Relaxed structures: R-3m AgScO2(0001) on Pnnm RuAs2(001)

4 cells of AgScO2(0001) on 1 of RuAs2(001), with [1-100] along [100]; the film is strained by −2.1% and −3.2% in the plane and +1.3% along its normal. The learned potential PET-MAD placed the film on the substrate, for up to three pairs of terminations. DFT then relaxed up to 6 Å on each side of the interface, with the rest of the substrate held and the rest of the film rigid, and the same atoms of each slab alone.

The interface (12 Ag, 30 As, 24 O, 15 Ru and 12 Sc atoms), relaxed in r2SCAN+rVV10:
93
Lattice="5.4274 0 0 0 6.1928 0 0 0 53.76" pbc="T T F"
As 0.889 2.238 7.063
As 4.548 3.947 7.067
Ru 5.427 6.192 7.179
As 3.645 0.828 8.48
Ru 2.716 3.097 8.527
As 1.792 5.37 8.476
Ru 0.002 0 10.023
As 0.922 2.262 10.002
As 4.51 3.929 10.005
As 3.645 0.828 11.493
Ru 2.714 3.097 11.49
As 1.788 5.369 11.493
Ru 0 0 12.99
As 0.925 2.269 12.99
As 4.502 3.923 12.99
As 3.639 0.827 14.486
Ru 2.714 3.096 14.486
As 1.789 5.366 14.486
Ru 0 0 15.982
As 0.925 2.269 15.982
As 4.502 3.923 15.982
As 3.639 0.827 17.477
Ru 2.714 3.096 17.477
As 1.789 5.366 17.477
Ru 0 0 18.973
As 0.925 2.269 18.973
As 4.502 3.923 18.973
As 3.639 0.827 20.469
Ru 2.714 3.096 20.469
As 1.789 5.366 20.469
Ru 0 0 21.965
As 0.925 2.269 21.965
As 4.502 3.923 21.965
As 3.646 0.823 23.463
Ru 2.72 3.097 23.464
As 1.793 5.37 23.463
Ru 0.01 0.004 24.937
As 0.933 2.265 24.932
As 4.519 3.936 24.922
Ru 2.735 3.097 26.417
As 3.664 0.834 26.48
As 1.79 5.376 26.512
As 0.894 2.224 27.825
As 4.618 3.991 27.805
Ru 5.426 0.023 27.887
Ag 2.748 5.999 29.067
Ag 2.96 2.792 29.211
O 1.942 1.495 30.736
O 1.918 4.573 30.706
O 4.598 6.152 30.652
O 4.577 3.017 30.752
Sc 0.977 6.127 31.71
Sc 0.977 3.043 31.76
Sc 3.714 4.59 31.807
Sc 3.725 1.478 31.886
O 0.118 1.474 32.844
O 0.092 4.6 32.831
O 2.776 6.118 32.848
O 2.779 3.049 32.856
Ag 0.095 1.491 34.917
Ag 2.808 3.039 34.917
Ag 0.095 4.587 34.917
Ag 2.808 6.135 34.917
O 0.098 1.491 36.99
O 2.812 3.04 36.99
O 0.098 4.588 36.99
O 2.812 6.136 36.99
Sc 1.903 1.491 38.052
Sc 4.617 3.039 38.052
Sc 1.903 4.587 38.052
Sc 4.617 6.135 38.052
O 3.708 1.49 39.115
O 0.994 3.038 39.115
O 3.708 4.586 39.115
O 0.994 6.135 39.115
Ag 3.713 1.491 41.188
Ag 0.999 3.039 41.188
Ag 3.713 4.587 41.188
Ag 0.999 6.135 41.188
O 3.743 1.495 43.24
O 3.743 4.591 43.24
O 0.966 3.043 43.252
O 0.966 6.139 43.252
Sc 2.784 3.044 44.244
Sc 2.784 6.14 44.244
Sc 0.103 1.497 44.369
Sc 0.103 4.593 44.369
O 1.908 1.495 45.329
O 1.908 4.591 45.329
O 4.584 3.043 45.405
O 4.584 6.14 45.405
Ag 3.581 1.493 46.866
Ag 3.581 4.589 46.866

The strained slab of R-3m AgScO2(0001) alone (12 Ag, 24 O and 12 Sc atoms), relaxed in r2SCAN+rVV10:
48
Lattice="5.4274 0 0 0 6.1928 0 0 0 30.72" pbc="T T F"
Ag 0.341 1.509 6.526
Ag 0.342 4.604 6.526
O 4.751 3.057 7.971
O 4.751 6.153 7.971
O 1.979 1.508 8.068
O 1.979 4.604 8.068
Sc 3.794 1.508 9.013
Sc 3.794 4.605 9.013
Sc 1.12 3.056 9.188
Sc 1.12 6.153 9.187
O 2.945 3.056 10.143
O 2.944 6.153 10.143
O 0.147 1.508 10.162
O 0.147 4.605 10.162
Ag 0.198 1.505 12.226
Ag 2.912 3.054 12.226
Ag 0.198 4.602 12.226
Ag 2.912 6.15 12.226
O 0.201 1.506 14.298
O 2.915 3.054 14.298
O 0.201 4.602 14.298
O 2.915 6.151 14.298
Sc 2.006 1.505 15.36
Sc 4.72 3.054 15.36
Sc 2.006 4.602 15.36
Sc 4.72 6.15 15.36
O 3.811 1.505 16.423
O 1.097 3.053 16.423
O 3.811 4.601 16.423
O 1.097 6.149 16.423
Ag 3.816 1.505 18.496
Ag 1.103 3.054 18.496
Ag 3.816 4.602 18.496
Ag 1.103 6.15 18.496
O 3.846 1.509 20.548
O 3.846 4.606 20.548
O 1.069 3.058 20.56
O 1.069 6.154 20.56
Sc 2.887 3.058 21.552
Sc 2.887 6.155 21.552
Sc 0.206 1.511 21.677
Sc 0.206 4.608 21.677
O 2.012 1.509 22.637
O 2.012 4.606 22.637
O 4.688 3.058 22.713
O 4.688 6.154 22.713
Ag 3.684 1.507 24.174
Ag 3.684 4.604 24.174
